Relaxed structures from a DFT study of interstitial H in amorphous In-Zn oxide (In:Zn = 1:2)

They can include metastable forms and reference structures, such as a clean host or a free molecule. Learned potentials proposed many of the starting structures, and made any amorphous part.

A periodic cell (HIn24O84Zn48, charge -1), relaxed in r2SCAN:
157
Lattice="12.443 0 0 0 12.443 0 0 0 12.443" pbc="T T T"
O 8.821 5.995 0.096
O 1.491 6.515 0.126
O 8.977 9.582 0.21
O 3.663 10.736 0.187
Zn 7.739 1.793 0.496
In 4.349 0.32 0.551
In 3.745 6.16 0.566
In 11.069 9.49 0.582
O 4.055 8.22 1.036
O 2.128 0.282 1.06
O 4.75 2.355 1.095
O 8.526 0.078 1.241
Zn 0.693 1.605 1.184
O 11.091 1.998 1.237
O 0.735 9.621 1.379
O 6.557 10.32 1.42
O 11.248 7.534 1.487
Zn 6.046 7.965 1.477
O 5.778 5.861 1.55
O 0.791 3.722 1.737
Zn 3.151 3.247 1.784
In 0.98 7.571 1.844
In 10.498 0.015 1.853
In 7.853 5.176 1.87
O 7.584 3.018 2.069
Zn 11.332 3.599 2.332
In 8.37 9.688 2.294
In 3.875 9.962 2.292
O 7.84 7.667 2.361
O 3.269 5.171 2.477
O 4.514 11.984 2.527
O 10.391 10.306 2.55
Zn 5.743 2.503 2.748
O 9.823 4.84 2.739
O 12.441 0.11 2.795
Zn 6.488 11.76 2.759
Zn 10.64 6.57 3.034
Zn 0.536 10.679 3.045
Zn 2.681 0.191 3.081
Zn 1.508 4.778 3.234
O 2.61 2.085 3.297
O 0.122 6.154 3.312
In 5.052 5.482 3.536
O 2.354 7.776 3.455
Zn 8.302 1.791 3.616
O 5.119 8.923 3.646
O 6.517 0.976 3.706
O 2.402 10.805 3.789
O 9.873 0.631 3.971
O 7.192 5.407 3.993
O 7.739 10.692 4.055
O 11.452 3.18 4.278
Zn 7.999 7.174 4.258
O 5.047 3.515 4.376
O 0.026 9.317 4.386
Zn 10.575 9.461 4.373
In 11.943 1.119 4.561
Zn 9.605 4.034 4.554
O 9.972 7.554 4.559
In 0.751 7.42 4.838
In 3.715 8.204 5.011
Zn 6.285 9.712 5.05
In 2.962 2.741 5.228
O 1.9 4.696 5.157
Zn 8.912 11.812 5.17
Zn 5.389 0.724 5.291
O 8.269 2.861 5.274
Zn 6.708 4.01 5.438
O 4.681 6.337 5.461
Zn 1.398 10.317 5.594
O 7.299 8.137 5.749
O 0.168 11.872 5.723
O 0.885 2.137 5.893
O 5.588 11.332 5.901
In 12.368 4.185 5.962
O 9.986 10.322 6
O 3.598 0.963 6.224
O 10.235 4.846 6.191
H 6.173 1.83 6.286
Zn 10.499 6.757 6.311
O 1.934 8.46 6.259
Zn 3.344 5.375 6.496
O 0.01 6.358 6.474
O 4.706 8.913 6.675
Zn 6.293 6.83 6.785
Zn 8.638 9.106 6.787
O 8.523 0.073 6.99
Zn 7.824 1.921 7.067
Zn 11.243 11.321 7.088
In 1.406 0.542 7.206
O 3.362 3.594 7.194
O 7.074 4.987 7.166
In 4.167 10.788 7.419
Zn 6.758 11.826 7.402
O 2.092 10.994 7.546
Zn 9.04 4.419 7.665
Zn 1.298 7.278 7.75
O 9.612 7.677 7.72
O 12.301 3.704 8.046
O 11.893 0.392 8.144
O 3.045 6.465 8.098
O 7.616 10.174 8.059
In 4.437 1.933 8.174
O 9.24 2.593 8.274
Zn 11.133 2.147 8.408
Zn 4.271 7.95 8.361
Zn 1.804 3.465 8.514
O 5.159 12.316 8.481
O 6.507 2.217 8.618
O 6.186 7.474 8.727
Zn 8.981 11.372 8.72
O 2.347 1.628 8.761
Zn 6.325 4.09 8.914
Zn 8.239 6.678 8.975
O 10.825 10.491 8.976
O 0.045 7.272 9.219
O 9.775 5.318 9.342
O 3.912 9.608 9.315
In 11.85 5.216 9.483
In 10.603 8.456 9.456
Zn 2.047 10.358 9.455
Zn 6.927 9.196 9.575
O 4.515 3.825 9.744
Zn 3.335 5.399 9.787
Zn 8.827 1.69 10.035
O 1.468 4.766 9.969
O 7.198 5.309 10.098
O 8.613 8.221 10.142
O 10.902 1.66 10.303
In 11.46 12.112 10.326
O 1.163 11.864 10.442
O 8.85 12.188 10.429
Zn 5.527 12.379 10.363
Zn 5.92 6.569 10.638
Zn 1.985 1.22 10.658
O 6.135 10.502 10.776
O 3.925 1.074 11.023
Zn 8.768 4.669 11.032
O 4.027 6.812 10.955
Zn 0.854 7.692 11.063
O 1.867 9.278 11.064
O 11.332 8.096 11.403
In 4.385 9.141 11.434
Zn 4.391 2.944 11.489
O 8.768 2.849 11.628
O 11.48 4.747 11.609
O 0.834 2.285 11.75
Zn 10.896 2.704 11.886
O 6.307 7.987 11.904
Zn 8.254 7.851 12.026
O 6.379 0.55 12.067
In 1.121 4.337 12.096
In 7.665 11.253 12.105
O 3.202 4.209 12.378
Zn 10.767 6.389 12.427
In 1.502 10.999 12.373
O 11.574 11.468 12.4

A periodic cell (HIn24O84Zn48, charge -1), relaxed in HSE06:
157
Lattice="12.443 0 0 0 12.443 0 0 0 12.443" pbc="T T T"
O 8.815 5.989 0.114
O 1.489 6.527 0.135
O 8.981 9.591 0.207
O 3.651 10.726 0.184
In 4.34 0.317 0.548
Zn 7.758 1.79 0.495
In 3.744 6.176 0.575
In 11.063 9.487 0.576
O 2.112 0.269 1.045
O 4.071 8.227 1.042
O 4.722 2.348 1.1
O 8.563 0.081 1.217
Zn 0.695 1.609 1.158
O 11.11 1.992 1.238
O 0.726 9.614 1.372
O 6.576 10.336 1.407
O 11.249 7.537 1.481
Zn 6.054 7.959 1.476
O 5.785 5.862 1.563
O 0.805 3.734 1.734
Zn 3.143 3.262 1.789
In 0.969 7.576 1.842
In 10.506 0.018 1.862
In 7.855 5.163 1.882
O 7.58 3.022 2.065
Zn 11.348 3.587 2.344
In 8.371 9.709 2.281
In 3.849 9.958 2.293
O 7.84 7.702 2.366
O 3.278 5.188 2.48
O 10.386 10.308 2.543
O 4.498 11.97 2.506
Zn 5.738 2.499 2.738
O 9.827 4.834 2.744
O 12.428 0.104 2.809
Zn 6.464 11.746 2.762
Zn 10.643 6.568 3.027
Zn 0.525 10.67 3.036
Zn 2.669 0.195 3.055
Zn 1.516 4.803 3.236
O 2.609 2.087 3.305
O 0.129 6.175 3.308
In 5.059 5.475 3.535
O 2.341 7.791 3.451
Zn 8.284 1.784 3.627
O 6.505 0.968 3.691
O 5.085 8.95 3.658
O 2.39 10.807 3.768
O 9.876 0.635 3.975
O 7.192 5.418 3.984
O 7.737 10.691 4.047
O 11.464 3.171 4.289
Zn 7.999 7.187 4.252
O 5.05 3.524 4.365
O 0.017 9.326 4.393
Zn 10.569 9.456 4.373
In 11.944 1.114 4.565
Zn 9.622 4.03 4.565
O 9.975 7.547 4.559
In 0.745 7.442 4.829
In 3.708 8.198 5.013
Zn 6.279 9.714 5.044
In 2.942 2.739 5.228
O 1.889 4.677 5.16
Zn 8.913 11.807 5.169
Zn 5.381 0.708 5.284
O 8.272 2.866 5.274
Zn 6.712 4.013 5.435
O 4.67 6.338 5.444
Zn 1.41 10.327 5.579
O 7.297 8.145 5.747
O 0.175 11.879 5.73
O 0.874 2.127 5.9
O 5.574 11.322 5.914
In 12.373 4.178 5.971
O 9.987 10.323 6.002
O 3.586 0.976 6.213
O 10.255 4.836 6.202
O 1.93 8.463 6.245
H 6.16 1.827 6.272
Zn 10.504 6.749 6.312
O 0.018 6.359 6.445
Zn 3.344 5.372 6.495
O 4.684 8.902 6.683
Zn 6.296 6.837 6.782
Zn 8.642 9.099 6.795
O 8.517 0.066 6.993
Zn 7.837 1.916 7.074
Zn 11.257 11.312 7.088
In 1.412 0.54 7.206
O 3.363 3.59 7.184
O 7.088 4.998 7.164
In 4.179 10.768 7.44
Zn 6.755 11.816 7.403
O 2.117 11.004 7.542
Zn 9.056 4.405 7.674
Zn 1.285 7.265 7.737
O 9.624 7.674 7.724
In 4.435 1.917 8.124
O 12.306 3.708 8.052
O 3.034 6.466 8.096
O 7.621 10.17 8.063
O 11.911 0.38 8.15
O 9.25 2.581 8.291
Zn 11.147 2.135 8.427
Zn 4.265 7.946 8.375
Zn 1.817 3.466 8.521
O 5.154 12.307 8.483
O 6.47 2.236 8.578
O 2.361 1.626 8.75
O 6.181 7.47 8.729
Zn 8.983 11.369 8.724
Zn 6.299 4.101 8.908
Zn 8.241 6.668 8.987
O 10.824 10.486 8.989
O 0.026 7.261 9.212
O 9.784 5.312 9.347
O 3.915 9.601 9.339
In 11.852 5.211 9.489
In 10.598 8.451 9.457
Zn 2.061 10.37 9.461
Zn 6.936 9.193 9.577
O 4.504 3.853 9.753
Zn 3.325 5.42 9.806
O 1.462 4.772 9.973
Zn 8.852 1.676 10.052
O 7.195 5.302 10.101
O 8.618 8.211 10.143
O 10.914 1.615 10.318
In 11.497 12.089 10.319
O 1.179 11.873 10.448
O 8.792 12.187 10.42
Zn 5.528 12.382 10.369
Zn 5.924 6.572 10.641
Zn 1.999 1.221 10.652
O 6.139 10.499 10.785
O 3.93 1.076 11.037
Zn 8.76 4.67 11.04
O 4.034 6.827 10.973
Zn 0.836 7.697 11.064
O 1.819 9.293 11.053
O 11.313 8.093 11.399
In 4.421 9.153 11.45
Zn 4.377 2.955 11.486
O 8.792 2.849 11.629
O 11.494 4.749 11.607
O 0.852 2.309 11.739
Zn 10.915 2.697 11.881
O 6.314 7.99 11.905
Zn 8.259 7.858 12.031
O 6.371 0.545 12.09
In 1.13 4.35 12.098
In 7.665 11.264 12.107
O 3.203 4.237 12.381
Zn 10.761 6.387 12.425
In 1.497 10.984 12.368
O 11.585 11.443 12.38

A periodic cell (HIn24O84Zn48, charge -1), relaxed in r2SCAN:
157
Lattice="12.443 0 0 0 12.443 0 0 0 12.443" pbc="T T T"
O 8.86 6.032 0.106
O 1.525 6.5 0.078
O 8.976 9.592 0.19
O 3.669 10.707 0.384
Zn 7.735 1.813 0.515
In 3.803 6.108 0.564
In 11.059 9.495 0.586
In 4.369 0.256 0.68
O 2.104 0.294 1.062
O 4.77 2.281 1.139
O 4.026 8.172 1.057
Zn 0.704 1.663 1.226
O 8.509 0.106 1.27
O 11.099 1.985 1.262
O 0.696 9.651 1.385
O 6.582 10.426 1.394
O 11.262 7.536 1.477
Zn 5.968 7.942 1.614
O 0.707 3.762 1.708
O 5.764 5.815 1.671
Zn 3.209 3.239 1.788
In 7.847 5.202 1.808
In 1.013 7.575 1.774
In 10.487 0.028 1.855
O 7.575 3.042 2.088
Zn 11.278 3.604 2.327
In 8.351 9.692 2.269
O 3.214 5.144 2.429
O 7.812 7.683 2.39
In 3.663 9.864 2.462
O 10.374 10.315 2.57
Zn 6.569 11.812 2.732
O 12.406 0.093 2.839
Zn 5.762 2.509 2.786
O 9.804 4.852 2.771
O 4.474 11.998 2.785
Zn 10.697 6.559 3.03
Zn 2.461 0.211 3.052
Zn 0.428 10.632 3.096
O 2.436 2.111 3.228
Zn 1.467 4.75 3.2
O 0.193 6.222 3.305
O 2.344 8.096 3.321
O 5.132 8.94 3.641
Zn 8.26 1.879 3.652
In 4.913 5.526 3.687
O 6.518 0.974 3.804
O 2.282 10.899 3.849
O 7.251 5.471 3.935
O 9.818 0.72 4.012
O 7.721 10.675 4.047
O 11.459 3.185 4.287
O 4.911 3.452 4.299
Zn 8.056 7.262 4.278
Zn 10.529 9.449 4.409
H 7.54 4.694 4.456
O 12.417 9.342 4.495
In 11.911 1.116 4.592
Zn 9.67 4.025 4.604
O 10.005 7.53 4.556
Zn 4.877 0.256 4.726
In 0.839 7.489 4.806
In 3.857 7.848 4.984
O 1.91 4.694 5.116
Zn 6.278 9.674 5.058
Zn 8.872 11.82 5.125
In 2.88 2.735 5.163
O 8.034 3.141 5.223
Zn 1.448 10.309 5.628
O 7.337 8.151 5.786
O 0.144 11.857 5.761
O 0.849 2.119 5.924
Zn 6.122 3.79 5.882
O 5.541 11.293 5.903
In 12.421 4.207 5.98
O 5.242 5.572 6.001
O 9.926 10.369 6.002
O 3.632 0.977 6.07
O 10.325 4.829 6.22
O 2.024 8.462 6.241
Zn 10.57 6.77 6.314
O 0.074 6.383 6.434
Zn 3.372 5.352 6.524
O 4.744 8.762 6.662
Zn 8.646 9.122 6.849
O 8.477 0.162 6.927
Zn 8.091 2.043 6.896
Zn 6.404 6.861 6.922
Zn 11.219 11.287 7.099
In 1.352 0.496 7.22
O 3.188 3.543 7.178
Zn 6.73 11.936 7.31
In 4.236 10.674 7.45
O 6.252 2.667 7.473
O 7.534 5.325 7.603
O 2.164 11 7.562
Zn 1.346 7.289 7.717
O 9.721 7.737 7.699
Zn 9.267 4.45 7.795
O 7.552 10.243 8.044
In 4.327 1.927 8.05
O 12.259 3.716 8.078
O 3.049 6.406 8.138
O 11.848 0.365 8.171
O 9.223 2.586 8.384
Zn 4.266 7.883 8.413
Zn 11.162 2.137 8.464
Zn 1.737 3.398 8.53
O 5.202 12.432 8.475
Zn 8.943 11.365 8.727
O 2.302 1.551 8.772
Zn 6.369 4.154 8.832
O 6.151 7.5 8.867
Zn 8.223 6.608 8.984
O 10.778 10.476 8.986
O 0.123 7.285 9.225
O 3.953 9.607 9.322
In 11.936 5.245 9.544
O 9.865 5.384 9.48
In 10.614 8.42 9.466
Zn 2.106 10.363 9.486
Zn 6.909 9.207 9.57
O 4.601 3.585 9.654
Zn 3.421 5.265 9.783
O 1.53 4.701 9.983
O 8.592 8.175 10.115
Zn 8.969 1.663 10.169
O 7.09 5.099 10.333
In 11.45 12.058 10.341
O 10.975 1.635 10.353
O 8.863 12.178 10.439
Zn 5.406 12.295 10.401
O 1.149 11.809 10.465
Zn 1.962 1.178 10.69
Zn 5.977 6.549 10.726
O 6.106 10.486 10.809
O 4.055 6.704 10.95
Zn 0.928 7.713 11.039
O 3.873 0.945 11.114
Zn 8.803 4.667 11.076
O 2 9.275 11.127
O 11.388 8.123 11.396
Zn 4.42 2.818 11.478
In 4.387 9.123 11.533
O 11.542 4.746 11.647
O 8.843 2.846 11.699
O 0.846 2.287 11.769
Zn 11.014 2.724 11.913
Zn 8.233 7.868 12.02
O 6.291 7.969 12.017
O 6.37 0.579 12.052
In 1.184 4.338 12.112
In 7.657 11.284 12.109
O 3.278 4.139 12.34
Zn 10.81 6.399 12.411
In 1.513 10.998 12.413
O 11.54 11.481 12.417

A periodic cell (HIn24O84Zn48, charge -1), relaxed in HSE06:
157
Lattice="12.443 0 0 0 12.443 0 0 0 12.443" pbc="T T T"
O 8.85 6.026 0.131
O 1.518 6.511 0.084
O 8.971 9.598 0.194
O 3.665 10.707 0.394
Zn 7.757 1.809 0.511
In 3.803 6.112 0.576
In 11.044 9.492 0.581
In 4.362 0.261 0.678
O 2.086 0.285 1.043
O 4.746 2.278 1.138
O 4.033 8.175 1.053
O 8.546 0.111 1.241
Zn 0.702 1.671 1.206
O 11.108 1.979 1.259
O 0.677 9.65 1.366
O 6.596 10.451 1.389
O 11.259 7.54 1.467
Zn 5.966 7.929 1.617
O 0.708 3.768 1.703
O 5.763 5.815 1.695
In 10.497 0.024 1.849
Zn 3.205 3.248 1.796
In 7.838 5.196 1.828
In 0.998 7.584 1.764
O 7.576 3.047 2.079
Zn 11.283 3.59 2.339
In 8.343 9.714 2.265
O 3.21 5.147 2.418
O 7.806 7.716 2.397
In 3.651 9.869 2.456
O 10.361 10.313 2.564
O 12.389 0.086 2.847
Zn 5.761 2.516 2.768
O 9.805 4.852 2.777
Zn 6.532 11.793 2.76
O 4.46 12.012 2.776
Zn 2.453 0.214 3.028
Zn 10.697 6.563 3.025
Zn 0.426 10.623 3.086
O 2.424 2.11 3.232
Zn 1.467 4.767 3.197
O 0.199 6.244 3.295
O 2.322 8.12 3.293
O 5.113 8.995 3.638
Zn 8.252 1.87 3.651
In 4.882 5.543 3.716
O 6.508 0.982 3.795
O 2.275 10.903 3.826
O 7.254 5.478 3.941
O 9.819 0.716 4.016
O 7.712 10.67 4.052
O 11.459 3.173 4.297
O 4.891 3.461 4.273
Zn 8.05 7.275 4.277
Zn 10.526 9.449 4.41
H 7.54 4.707 4.463
O 12.412 9.344 4.495
In 11.906 1.109 4.589
Zn 9.677 4.035 4.615
O 10.001 7.53 4.553
Zn 4.879 0.268 4.734
In 0.847 7.503 4.788
In 3.868 7.85 4.948
O 1.895 4.671 5.114
Zn 6.258 9.672 5.082
Zn 8.867 11.817 5.131
In 2.856 2.733 5.159
O 8.044 3.134 5.217
Zn 1.456 10.31 5.61
Zn 6.118 3.731 5.848
O 7.331 8.146 5.799
O 0.146 11.863 5.762
O 0.831 2.106 5.928
O 5.54 11.312 5.918
In 12.424 4.202 5.982
O 9.924 10.369 6.006
O 3.631 0.998 6.062
O 5.284 5.493 6.079
O 10.348 4.83 6.225
O 2.028 8.456 6.215
Zn 10.582 6.774 6.31
O 0.085 6.385 6.402
Zn 3.411 5.332 6.545
O 4.719 8.801 6.628
O 8.467 0.161 6.933
Zn 8.098 2.045 6.907
Zn 6.443 6.809 6.918
Zn 8.647 9.114 6.859
Zn 11.228 11.278 7.096
In 1.347 0.496 7.218
O 3.164 3.526 7.174
Zn 6.727 11.932 7.332
In 4.231 10.688 7.445
O 6.25 2.648 7.473
O 2.172 11.013 7.549
O 7.587 5.321 7.638
Zn 1.345 7.27 7.695
O 9.752 7.748 7.702
Zn 9.312 4.449 7.817
In 4.32 1.932 8.041
O 12.258 3.723 8.083
O 3.054 6.416 8.134
O 7.556 10.239 8.055
O 11.862 0.35 8.177
O 9.245 2.579 8.382
Zn 4.28 7.9 8.368
Zn 11.178 2.124 8.479
Zn 1.733 3.389 8.537
O 5.187 12.44 8.481
Zn 8.946 11.36 8.735
O 2.301 1.541 8.765
Zn 6.369 4.16 8.815
O 6.148 7.496 8.856
Zn 8.232 6.591 9.019
O 10.778 10.474 9.003
O 0.125 7.278 9.221
O 3.961 9.614 9.309
O 9.89 5.384 9.505
In 10.612 8.417 9.471
Zn 2.131 10.376 9.489
O 4.596 3.586 9.64
In 11.95 5.247 9.555
Zn 6.906 9.199 9.574
Zn 3.414 5.28 9.79
O 1.529 4.699 9.986
O 8.598 8.168 10.121
Zn 8.98 1.653 10.169
O 7.082 5.1 10.336
In 11.474 12.039 10.339
O 10.981 1.595 10.36
O 8.804 12.181 10.432
Zn 5.404 12.291 10.408
O 1.157 11.799 10.477
Zn 1.965 1.171 10.69
Zn 5.968 6.559 10.716
O 6.095 10.478 10.822
O 4.055 6.698 10.972
Zn 0.932 7.725 11.036
O 3.872 0.946 11.124
Zn 8.787 4.669 11.092
O 2.019 9.278 11.128
O 11.386 8.13 11.389
Zn 4.406 2.826 11.472
In 4.393 9.125 11.545
O 11.56 4.749 11.648
O 8.859 2.844 11.69
O 0.853 2.306 11.756
Zn 11.03 2.717 11.903
Zn 8.226 7.873 12.03
O 6.287 7.971 12.014
O 6.357 0.574 12.073
In 1.191 4.348 12.118
In 7.649 11.294 12.113
O 3.275 4.157 12.334
Zn 10.802 6.397 12.404
In 1.517 10.983 12.412
O 11.535 11.461 12.4
